Relaxed structures: amorphous Sb35As5Se60

A learned potential made each cell by melting and quenching, and DFT then relaxed it at 0 K.

A cell of the glass, with its volume free (5 As, 35 Sb and 60 Se atoms), relaxed in r2SCAN+rVV10:
100
Lattice="14.5119 0 0 0 14.5119 0 0 0 14.5119" pbc="T T T"
Sb 12.06 14.113 0.106
Se 14.167 12.66 0.363
Se 11.227 5.157 0.674
Sb 8.065 0.111 0.873
As 14.433 2.129 0.912
Se 6.422 3.175 0.936
Sb 6.237 5.808 1.029
Se 1.997 0.876 1.123
Sb 14.066 5.295 1.154
Sb 3.709 11.527 1.159
Sb 11.71 8.469 1.315
Se 4.731 9.058 1.346
Se 2.363 5.263 1.447
Se 14.396 7.979 1.373
Se 9.643 12.613 1.376
Se 12.939 1.003 2.299
Se 8.766 8.865 2.432
Se 1.663 11.125 2.622
Sb 7.708 11.219 2.595
Se 9.423 1.592 2.66
Se 12.194 10.568 2.723
Sb 10.763 4.652 3.123
Sb 7.273 2.889 3.409
Se 8.292 5.359 3.403
Se 5.004 0.266 3.633
Se 11.817 7.049 3.768
Sb 2.187 5.352 4.037
Sb 2.976 1.642 4.254
Se 4.625 4.549 4.385
Sb 10.537 9.398 4.475
Se 2.782 7.843 4.621
Sb 2.776 12.242 4.691
Se 5.463 10.171 4.757
Se 8.705 11.974 4.885
Se 1.196 14.324 4.851
Sb 5.422 7.541 4.97
Se 13.466 2.651 5.501
Se 1.131 10.817 6.113
Se 8.439 8.059 6.176
Sb 11.096 13.864 6.279
Sb 6.126 0.649 6.543
Se 9.778 1.579 6.521
Se 12.734 8.742 6.505
Sb 7.358 10.397 6.581
Se 10.389 4.876 6.917
Se 3.801 1.818 6.991
Se 7.127 4.139 7.007
Sb 12.996 4.731 7.15
Se 4.934 12.884 7.076
Sb 4.564 4.453 7.253
Sb 0.147 1.507 7.464
Se 1.586 5.76 7.556
Se 5.206 7.529 7.614
Sb 2.649 8.193 7.818
As 12.335 10.725 7.826
Sb 10.726 7.608 8.018
Se 9.557 12.881 8.123
Se 13.021 14.079 8.1
Sb 1.3 12.217 8.306
Sb 9.296 0.819 8.987
Sb 8.829 4.168 9.118
Se 6.714 0.956 9.173
Se 13.536 3.22 9.174
Se 10.607 9.957 9.281
Se 14.193 10.483 9.378
Se 3.187 10.891 9.601
Se 12.781 6.701 9.738
Sb 4.895 12.899 9.686
Se 6.891 11.301 9.89
Se 8.835 6.697 10.019
Se 4.195 4.105 10.076
Sb 1.742 5.277 10.105
Se 2.631 7.676 10.489
Sb 3.055 1.717 10.983
As 13.249 0.358 11.083
Se 0.897 13.937 11.268
Se 7.125 3.53 11.541
Se 10.926 3.744 11.463
Sb 11.078 6.355 11.629
Sb 6.295 6.104 11.701
As 8.141 12.309 11.701
Se 11.931 12.98 11.799
Se 5.465 9.057 12.002
Se 9.158 10.202 12.254
Sb 14.19 11.664 12.492
Se 1.762 3.19 12.7
Se 4.57 0.933 12.903
Se 13.935 5.636 13.03
Se 12.394 9.428 13.035
Se 9.301 0.835 13.182
Sb 0.107 8.169 13.208
Se 13.132 1.695 13.318
Sb 9.05 3.471 13.347
Se 2.597 11.026 13.41
Se 6.455 12.389 13.436
Se 4.481 5.586 13.566
Sb 3.508 8.405 13.615
Se 7.989 6.644 13.719
Sb 7.14 9.799 13.89
As 3.393 2.513 14.407

A cell of the glass, with its volume free (5 As, 35 Sb and 60 Se atoms), relaxed in r2SCAN+rVV10:
100
Lattice="14.4156 0 0 0 14.4156 0 0 0 14.4156" pbc="T T T"
Se 12.68 2.999 0.372
As 5.527 10.833 0.502
Se 3.519 13.529 0.486
Se 9.749 0.456 0.642
Se 9.374 10.196 0.836
Se 5.07 5.714 1.081
Se 10.923 6.468 1.124
Sb 8.219 5.984 1.245
Sb 0.412 13.542 1.62
Sb 3.622 1.329 1.906
Se 13.036 9.7 1.872
Se 1 1.642 1.994
Se 8.151 3.582 2.261
Se 1.996 7.725 2.322
Sb 11.151 1.381 2.639
Sb 10.694 8.641 2.603
As 6.751 10.37 2.619
Sb 2.635 10.599 2.707
Se 12.504 13.546 2.815
As 9.308 12.666 3.22
Sb 4.051 6.551 3.346
Se 2.813 4.064 3.435
Se 6.923 12.603 3.523
Se 8.065 7.008 3.629
Se 4.811 9.463 3.723
Sb 0.26 5.648 3.852
Se 3.504 12.979 3.851
As 11.413 4.528 3.981
Se 9.452 0.352 4.433
Se 6.124 1.823 4.633
Sb 7.662 4.499 4.641
Se 13.421 3.391 4.673
Se 12.272 6.748 4.701
Se 1.03 10.391 4.725
Se 10.164 11.174 5.003
Se 0.525 14.348 5.407
Sb 3.592 2.471 5.451
Se 9.94 3.643 5.673
Se 1.397 6.59 5.996
Sb 2.152 12.38 5.957
Sb 11.675 13.104 6.045
Se 5.912 7.482 6.351
Sb 6.554 0.336 6.739
Se 5.549 11.488 6.658
Se 9.731 6.835 6.93
Se 4.59 4.265 7.117
Sb 11.465 8.824 7.13
Sb 7.26 9.609 7.064
Se 1.282 2.995 7.301
Se 12.315 1.711 7.406
Se 13.32 11.496 7.383
Sb 14.085 5.746 7.739
Se 4.191 0.539 7.945
Sb 0.282 0.67 7.868
Se 8.043 2.046 8.075
Se 2.693 9.254 8.223
Se 10.159 13.133 8.314
Sb 4.562 7.373 8.566
Se 13.342 8.036 8.754
Sb 3.368 2.934 8.971
Sb 4.3 11.176 9.008
As 11.066 0.814 9.258
Se 7.181 5.511 9.332
Se 9.989 9.521 9.28
Sb 9.396 6.896 9.48
Se 6.217 9.309 9.547
Se 1.595 5.762 9.593
Sb 12.213 11.772 9.802
Se 11.078 5.045 9.954
Se 6.736 13.292 10.189
Se 0.686 11.645 10.31
Sb 7.866 1.238 10.518
Se 12.886 14.237 10.477
Se 5.727 2.663 11.025
Se 13.566 3.123 11.133
Sb 1.61 9.295 11.154
Se 2.486 0.391 11.291
Sb 14.296 5.575 11.599
Se 4.447 6.403 11.73
Se 3.848 10.362 11.812
Sb 6.766 5.189 11.891
Sb 7.799 11.572 11.913
Se 8.955 7.312 12.141
Se 10.109 12.686 12.096
Se 11.983 9.45 12.488
Sb 10.904 5.604 12.586
Sb 1.681 12.65 12.59
Sb 4.632 0.532 12.838
Sb 11.079 1.712 13.211
Se 9.266 3.669 13.199
Sb 0.519 2.438 13.446
Se 1.332 4.987 13.643
Se 13.856 13.804 13.602
Se 1.182 9.754 13.793
Sb 4.189 7.695 13.999
Se 6.551 8.839 14.018
Se 6.967 12.612 14.131
Se 4.118 2.698 14.155
Sb 13.521 8.245 14.198
Sb 11.408 11.395 14.165

A cell of the glass, with its volume free (5 As, 35 Sb and 60 Se atoms), relaxed in r2SCAN+rVV10:
100
Lattice="14.5371 0 0 0 14.5371 0 0 0 14.5371" pbc="T T T"
Sb 9.609 3.429 0.349
Sb 5.746 14.09 0.335
Se 2.059 4.533 0.513
Se 7.747 5.253 0.46
Se 3.595 0.957 0.766
Se 13.693 2.849 0.873
Se 13.38 6.86 0.991
Se 3.846 11.503 1.154
Sb 0.202 10.308 1.518
Se 1.729 12.443 1.533
Se 10.865 0.107 1.922
Sb 6.721 10.24 1.995
Se 2.074 8.647 2.201
Se 8.259 12.282 2.219
Se 4.791 4.637 2.499
Se 8.576 8.467 2.492
Se 10.736 4.184 2.564
Sb 13.391 0.159 2.662
Se 7.609 1.419 2.898
Sb 10.377 10.313 2.978
Sb 4.074 1.473 3.312
Sb 4.734 7.103 3.566
Sb 10.269 1.907 3.865
Se 0.053 5.257 3.897
Sb 7.025 4.218 3.952
Se 11.911 8.267 4.018
Se 13.15 12.466 4.028
Se 4.519 13.58 4.031
Se 1.603 1.54 4.117
Se 5.559 10.058 4.274
Sb 7.112 13.828 4.416
Sb 0.857 8.139 4.47
Se 12.815 1.959 4.614
Sb 1.969 3.945 5.13
Se 6.354 6.367 5.416
Se 2.989 7.053 5.544
Se 9.643 10.779 5.471
Se 1.681 10.632 5.624
Se 9.876 14.465 5.747
Se 9.438 3.504 5.86
Se 5.761 3.216 6.08
Sb 13.044 4.926 6.122
As 11.318 8.793 6.278
Sb 7.439 9.519 6.289
Sb 12.811 13.932 6.266
Se 9.744 6.956 6.505
Se 6.554 1.101 6.667
Se 13.711 7.366 6.986
Se 6.277 11.746 7.007
Sb 3.567 9.676 7.104
Se 0.897 13.802 7.178
As 8.985 1.609 7.253
Se 0.483 3.707 7.308
Se 12.302 11.585 7.446
Sb 0.494 11.445 8.26
Se 2.096 8.184 8.749
Se 7.991 4.762 8.771
Se 3.245 11.693 8.905
Se 9.023 13.463 8.875
Se 12.07 0.581 8.982
Se 8.589 9.588 8.975
Se 11.91 4.835 9.138
Sb 9.887 6.553 9.111
Sb 7.165 11.66 9.463
Sb 0.115 0.501 9.619
Sb 13.683 6.773 9.561
Sb 11.508 12.674 9.787
Se 12.307 8.847 10.111
Se 6.02 2.406 10.197
Sb 3.651 5.673 10.617
Se 5.29 9.003 10.623
Sb 2.773 9.751 10.728
Se 14.411 12.711 10.704
Se 2.342 3.442 10.918
Se 9.624 2.262 11.015
As 7.769 3.865 11.013
Sb 8.135 0.229 11.572
Se 3.218 0.081 11.654
Se 13.512 2.014 11.815
Sb 9.83 9.875 11.867
Se 2.07 7.12 12.165
Sb 4.346 2.418 12.296
Se 8.569 7.639 12.275
As 5.069 13.226 12.38
Se 5.318 5.387 12.636
Se 10.287 13.547 12.59
Se 7.795 11.264 12.983
Sb 5.906 9.467 13.149
Se 10.973 4.85 13.156
Sb 13.181 8.203 13.222
As 3.859 11.285 13.284
Se 0.538 9.965 13.517
Sb 11.666 0.983 13.65
Sb 0.627 1.374 13.73
Se 7.196 1.459 13.784
Sb 14.214 4.967 13.946
Se 11.318 9.776 14.117
Se 13.597 13.814 14.196
Sb 3.56 6.476 14.283
Sb 9.777 6.854 14.488

A cell of the glass, with its volume free (5 As, 35 Sb and 60 Se atoms), relaxed in r2SCAN+rVV10:
100
Lattice="14.6005 0 0 0 14.6005 0 0 0 14.6005" pbc="T T T"
Se 12.756 1.897 0.331
Se 6.56 8.049 0.368
Sb 4.61 10.819 0.457
As 13.99 14.445 0.532
Se 2.72 9.105 0.618
Sb 10.045 14.392 0.862
Sb 6.241 5.406 1.052
Sb 12.778 6.512 1.129
Sb 11.831 10.715 1.131
Sb 9.004 7.822 1.217
As 7.81 11.659 1.374
Se 11.074 4.626 1.823
Se 3.787 5.587 1.768
Se 6.182 2.463 1.945
Sb 3.66 2.952 1.903
Se 12.304 13.209 2.022
Se 0.796 0.782 2.169
Se 0.384 5.708 2.245
Se 8.992 10.003 2.735
Se 0.868 12.021 2.709
Se 8.4 13.584 2.725
Sb 12.716 2.834 2.802
As 2.583 13.675 2.773
Se 13.217 9.556 3.061
Sb 2.361 9.881 3.163
Se 4.448 11.407 3.167
Se 10.511 1.338 3.344
Se 7.431 5.971 3.4
Sb 8.493 3.419 3.523
Sb 0.074 7.093 4.484
Se 10.228 7.64 4.833
Sb 11.583 9.839 5.118
Se 2.521 14.453 5.123
Se 5.492 8.661 5.22
Se 7.07 2.192 5.251
Sb 5.484 6.044 5.27
Sb 11.269 14.287 5.331
Se 13.233 5.136 5.363
Se 10.193 4.016 5.535
Se 13.366 1.098 5.67
Sb 1.644 3.771 5.709
Se 2.188 6.323 5.77
Sb 0.248 13.389 5.757
Se 1.325 10.502 6.09
Se 4.097 3.154 6.413
As 5.429 12.925 6.721
Sb 11.496 6.451 6.796
Sb 7.477 8.709 6.943
Se 13.036 8.65 6.944
Sb 8.699 2.751 7.214
Se 7.218 5.992 7.206
Se 7.512 11.734 7.169
Se 9.853 0.407 7.381
Sb 3.114 9.566 7.611
Se 0.548 2.949 7.912
Se 5.898 0.249 8.128
Sb 3.401 1.218 8.078
Se 11.769 12.269 8.175
Se 0.572 13.888 8.265
Se 3.95 11.987 8.415
Se 11.526 3.423 8.745
Se 3.38 6.102 8.798
Sb 10.567 10.046 8.955
Sb 14.192 11.58 8.99
Sb 5.32 4.407 9.179
Se 6.304 8.811 9.266
Sb 12.546 1.184 9.776
Sb 6.699 11.351 9.791
Se 1.751 9.223 9.9
Se 13.693 6.121 9.954
Se 9.853 6.621 9.966
Sb 1.271 4.062 10.166
Se 3.721 2.514 10.354
Se 7.974 2.912 10.575
Se 12.473 9.474 10.652
Sb 11.551 4.822 10.92
Sb 3.653 7.708 10.928
Se 9.106 10.989 10.862
Se 14.196 12.902 11.257
Sb 8.636 0.492 11.432
Se 14.317 2.284 11.385
Se 5.936 5.637 11.447
Sb 3.453 12.491 11.793
Se 5.401 14.261 11.779
Se 11.113 1.084 12.009
Sb 8.492 7.368 12.078
Se 4.952 10.43 12.11
Sb 14.468 7.269 12.24
Sb 12.263 11.532 12.268
As 7.083 3.79 12.633
Se 2.203 6.238 12.568
Se 8.983 5.151 13.414
Se 13.511 5.254 13.593
Se 10.384 8.456 13.679
Se 7.941 1.239 13.839
Se 3.674 2.286 13.957
Se 13.855 10.595 14.108
Se 9.242 12.141 14.142
Sb 5.323 0.269 14.318
Se 2.992 12.874 14.356

A cell of the glass, with its volume free (5 As, 35 Sb and 60 Se atoms), relaxed in r2SCAN+rVV10:
100
Lattice="14.5284 0 0 0 14.5284 0 0 0 14.5284" pbc="T T T"
Se 10.043 2.776 0.095
Sb 11.751 5.567 0.171
Sb 12.395 1.584 0.271
Se 11.131 12.572 0.489
Sb 8.853 13.927 0.83
Se 10.189 8.199 0.863
Se 2.851 2.947 0.977
Se 7.56 11.644 1.034
Se 0.294 14.055 1.135
Sb 2.656 0.457 1.856
Se 3.309 11.708 2.167
Se 1.283 6.256 2.433
Sb 10.319 11.116 2.535
Sb 13.683 7.708 2.718
Se 8.307 5.46 2.83
Se 12.194 1.887 2.883
Se 8.14 2.077 2.925
Sb 14.365 3.888 2.976
Se 12.181 5.519 2.98
As 9.53 7.679 3.049
Se 5.832 14.272 2.957
Se 7.364 8.751 3.179
Se 12.859 11.3 3.22
Se 4.625 5.817 3.493
Sb 1.6 10.17 3.451
Sb 13.952 14.385 3.575
Se 9.841 13.527 3.658
Sb 5.299 11.878 3.841
Se 1.47 1.389 4.118
Sb 5.129 3.32 4.159
As 9.068 3.7 4.389
Sb 7.739 0.177 4.719
Se 3.553 9.027 4.747
Sb 6.697 6.702 4.77
Se 14.328 8.119 5.237
Se 0.939 11.95 5.277
Se 14.311 4.417 5.6
As 13.232 10.984 5.6
Se 7.124 3.775 5.889
Sb 2.294 6.928 5.858
Se 10.292 9.768 5.921
Se 4.262 12.909 5.987
Se 3.465 3.014 6.124
Se 10.305 5.994 6.233
As 13.599 2.291 6.324
Se 12.196 13.024 6.598
Se 6.334 9.715 6.664
Se 10.008 1.304 6.817
Se 4.744 6.693 7.311
Sb 11.734 7.987 7.274
Sb 3.99 10.675 7.305
Se 8.346 12.632 7.665
Sb 11.4 3.578 7.917
Sb 4.725 4.209 8.034
As 8.593 6.398 8.001
Se 1.296 7.995 8.03
Sb 10.669 11.425 8.007
Se 0.473 1.898 8.067
Se 6.531 1.228 8.716
Se 13.142 5.514 8.659
Sb 8.983 0.341 8.952
Se 0.716 12.259 9.019
Se 9.046 4.279 9.054
Sb 7.191 10.213 9.118
Se 9.916 7.996 9.219
Sb 13.399 14.26 9.423
Se 2.562 4.36 9.53
Se 3.196 0.626 9.821
Se 5.016 11.466 9.758
Sb 2.816 6.911 9.864
Se 12.744 9.379 10.084
Se 11.913 2.224 10.174
Se 6.657 7.604 10.394
Sb 0.642 10.06 10.617
Sb 5.511 0.125 10.811
Se 11.335 13.065 10.807
Sb 13.541 4.348 10.887
Sb 1.985 13.314 11.31
Sb 5.998 4.706 11.411
Se 0.649 6.956 11.372
Se 0.039 0.441 11.699
Se 8.672 10.695 11.791
Se 11.325 5.499 11.857
Sb 9.665 3.453 12.075
Sb 11.927 10.924 12.133
Sb 8.311 8.101 12.401
Se 5.632 2.29 12.602
Sb 4.432 8.212 12.609
Se 14.456 11.216 12.838
Se 8.077 14.107 12.77
Sb 2.992 2.208 12.987
Se 4.31 5.632 13.143
Sb 6.773 11.886 13.097
Se 7.866 5.062 13.182
Se 3.394 14.264 13.626
Sb 1.282 6.43 14.013
Se 13.432 7.539 14.163
Se 6.459 8.625 14.188
Se 13.771 3.763 14.344
Se 2.587 8.643 14.46

A cell of the glass, with its volume free (5 As, 35 Sb and 60 Se atoms), relaxed in r2SCAN+rVV10:
100
Lattice="14.4287 0 0 0 14.4287 0 0 0 14.4287" pbc="T T T"
Se 5.616 7.576 0.097
Sb 0.42 5.314 0.397
Se 4.289 11.286 0.503
Se 9.879 1.871 0.938
Sb 2.724 2.157 0.94
As 6.43 1.829 1.091
Se 10.533 12.099 1.283
Se 0.37 7.957 1.437
Se 11.619 5.377 1.493
Se 1.875 14.183 1.457
Se 5.758 4.038 1.79
Se 8.533 7.377 1.766
Sb 9.005 4.802 1.908
Se 7.381 13.298 2.403
Se 13.162 1.959 2.651
Sb 8.736 11.072 2.798
Se 13.39 12.456 2.963
Sb 1.595 10.579 3.105
Se 3.02 5.961 3.208
Se 4.011 9.427 3.27
As 13.559 7.639 3.502
Se 11.606 9.087 3.54
Sb 0.461 0.25 3.65
Sb 11.251 0.206 3.593
Sb 5.024 12.974 3.612
Sb 7.013 7.486 3.931
Sb 0.877 4.715 4.036
Se 9.693 2.199 4.548
Se 2.112 2.515 4.527
Se 7.776 5.117 4.786
Se 0.52 9.038 4.924
Se 9.936 12.139 4.909
Se 5.153 0.776 4.971
Sb 12.384 11.072 5.064
Se 2.279 12.123 5.161
Sb 4.001 4.868 5.412
Sb 10.039 6.354 5.477
Se 6.181 11.495 5.456
Se 8.651 8.571 5.639
Sb 3.959 10.146 5.732
Se 12.446 0.153 5.942
Sb 7.374 0.108 6.162
Se 12.821 3.994 6.272
Se 1.689 5.606 6.465
Se 5.175 6.944 6.597
Sb 10.912 2.141 6.849
Se 12.935 7.38 7.072
Se 1.072 0.125 7.308
Se 7.598 2.342 7.515
Sb 1.176 3.084 7.54
Se 9.727 5.353 7.866
Se 11.15 10.487 8.02
Se 3.77 2.721 8.183
Se 6.503 13.378 8.357
Sb 12.292 5.341 8.501
Sb 3.678 7.926 8.495
Se 5.665 9.566 8.742
Sb 14.169 12.745 8.731
Sb 3.28 14.132 8.703
As 12.87 9.125 8.827
Se 10.072 14.141 8.811
Sb 9.282 8.504 9.106
Sb 6.626 5.336 9.502
Se 2.041 11.81 9.529
Sb 7.785 0.822 9.644
Se 0.658 3.975 9.939
Se 13.625 0.41 10.234
Se 4.336 6.253 10.372
Se 11.506 7.907 10.446
Se 8.524 10.61 10.428
Sb 3.087 3.199 10.729
Se 2.652 0.618 11.045
Se 6.339 3.285 11.022
Se 8.02 6.98 11.068
Sb 11.105 0.008 11.193
Sb 6.34 9.432 11.291
Se 12.947 11.531 11.361
Se 5.4 12.102 11.432
Se 10.916 2.537 11.636
Se 2.904 9.096 11.991
Se 8.742 13.71 12.61
Se 13.472 5.82 12.672
Sb 3.05 11.638 12.651
Sb 0.034 13.308 12.652
Sb 13.802 9.47 12.866
Sb 9.914 11.362 13.248
Se 1.147 2.787 13.429
Se 2.577 5.903 13.457
As 8.197 2.208 13.667
Se 8.332 4.682 13.675
Sb 11.194 6.619 13.651
Sb 5.621 5.077 13.793
Se 4.733 1.291 13.853
Sb 6.396 12.526 13.902
Se 12.35 14.123 13.963
Sb 12.154 2.326 14.054
Se 7.697 10.266 14.106
As 3.251 8.1 14.207
Se 11.671 9.088 14.36
Se 0.428 11.254 14.4
